Relaxed structures: In0.9375Ga0.0625As/Al0.875Ga0.125As0.375Sb0.625 on In0.875Al0.125As(001)

Each layer is strained to the substrate's lattice, and an alloy is one quasirandom cell.

Bulk Al0.875Ga0.125As0.375Sb0.625, strained in its (001) plane (14 Al, 6 As, 2 Ga and 10 Sb atoms), relaxed in r2SCAN+rVV10:
32
Lattice="8.5334 0 0 0 8.5334 0 0 0 11.8129" pbc="T T T"
Al 0.129 4.255 0.836
Ga 4.152 4.254 0.826
Al 0.008 0.019 0.946
Ga 4.259 0.02 0.92
As 2.138 0.028 2.283
As 6.396 0.047 2.274
As 2.139 4.229 2.288
Sb 6.393 4.242 2.267
Al 2.138 6.4 3.532
Al 6.392 6.527 3.631
Al 2.138 2.118 3.69
Al 6.393 2.025 3.784
As 0.031 2.089 5.091
As 4.233 2.089 5.097
Sb 0.033 6.427 5.118
Sb 4.231 6.428 5.127
Al 0.006 4.144 6.497
Al 4.26 4.144 6.499
Al 0.112 0.108 6.603
Al 4.151 0.108 6.607
As 2.132 0.041 8.052
Sb 6.398 0.033 8.061
Sb 2.134 4.24 8.073
Sb 6.399 4.231 8.063
Al 2.131 2.014 9.535
Al 2.132 6.531 9.49
Al 6.403 6.403 9.606
Al 6.403 2.13 9.658
Sb 0.042 2.099 11.141
Sb 4.226 2.104 11.139
Sb 0.04 6.44 11.136
Sb 4.229 6.435 11.138

A superlattice of the two layers (20 Al, 35 As, 5 Ga, 23 In and 13 Sb atoms), relaxed in r2SCAN:
96
Lattice="8.5334 0 0 0 8.5334 0 0 0 35.9774" pbc="T T T"
In 0.027 0.103 0.717
In 4.236 0.104 0.725
In 0.001 4.155 0.682
In 4.264 4.156 0.687
As 6.4 0.045 2.231
As 2.131 4.207 2.246
As 6.401 4.215 2.228
As 2.129 0.057 2.296
In 2.131 6.386 3.745
In 6.4 6.397 3.725
In 6.4 2.13 3.829
In 2.131 2.146 3.89
As 4.273 6.396 5.286
As 8.525 6.395 5.288
As 4.293 2.136 5.399
As 8.505 2.136 5.402
In 4.293 4.305 6.891
In 8.505 4.305 6.893
In 4.291 8.494 6.886
In 8.507 8.493 6.888
As 2.133 4.274 8.391
As 2.133 8.525 8.39
As 6.398 4.374 8.486
As 6.399 8.425 8.485
In 2.133 2.133 9.923
In 6.399 2.135 9.92
In 2.133 6.4 9.931
Ga 6.399 6.397 9.928
As 4.37 6.397 11.366
As 8.429 6.397 11.364
As 4.27 2.137 11.461
As 8.529 2.137 11.459
In 4.291 4.296 12.969
In 8.51 4.296 12.967
In 4.304 8.505 12.954
In 8.496 8.505 12.952
As 2.133 8.499 14.444
As 2.133 4.302 14.49
As 6.402 4.282 14.545
As 6.401 8.518 14.546
In 2.133 2.11 15.968
In 6.404 2.135 16.062
In 2.134 6.426 16.057
In 6.403 6.398 16.115
As 0.036 2.119 17.577
As 4.235 2.123 17.564
As 4.244 6.412 17.647
As 0.027 6.417 17.657
Al 0.101 4.236 18.89
Ga 4.183 4.233 18.913
Al 0.018 0.034 18.952
Ga 4.25 0.038 18.956
As 2.129 0.038 20.314
As 6.406 0.059 20.296
As 2.13 4.219 20.323
Sb 6.404 4.232 20.357
Al 2.135 6.402 21.566
Al 2.134 2.116 21.742
Al 6.395 6.544 21.674
Al 6.396 2.011 21.848
As 0.034 2.085 23.159
As 4.23 2.084 23.159
Sb 0.035 6.43 23.168
Sb 4.229 6.431 23.171
Al 0.007 4.146 24.559
Al 4.26 4.146 24.557
Al 0.113 0.103 24.671
Al 4.151 0.104 24.67
As 2.133 0.04 26.12
Sb 6.397 0.031 26.133
Sb 2.136 4.243 26.138
Sb 6.399 4.231 26.13
Al 2.131 2.014 27.607
Al 2.133 6.535 27.564
Al 6.404 2.13 27.735
Al 6.403 6.401 27.683
Sb 0.046 2.096 29.223
Sb 4.224 2.102 29.221
Sb 0.043 6.443 29.215
Sb 4.227 6.437 29.217
Al 0.138 4.258 30.731
Ga 4.143 4.256 30.724
Ga 4.259 0.018 30.827
Al 0.007 0.017 30.853
Sb 6.395 4.246 32.146
As 2.136 0.027 32.203
As 6.397 0.046 32.192
As 2.138 4.234 32.202
Al 2.139 6.402 33.469
Al 6.392 6.511 33.539
Al 2.138 2.119 33.623
Al 6.393 2.05 33.686
As 0.014 2.112 34.982
As 4.249 2.111 34.992
Sb 0.019 6.413 35.031
Sb 4.244 6.415 35.043
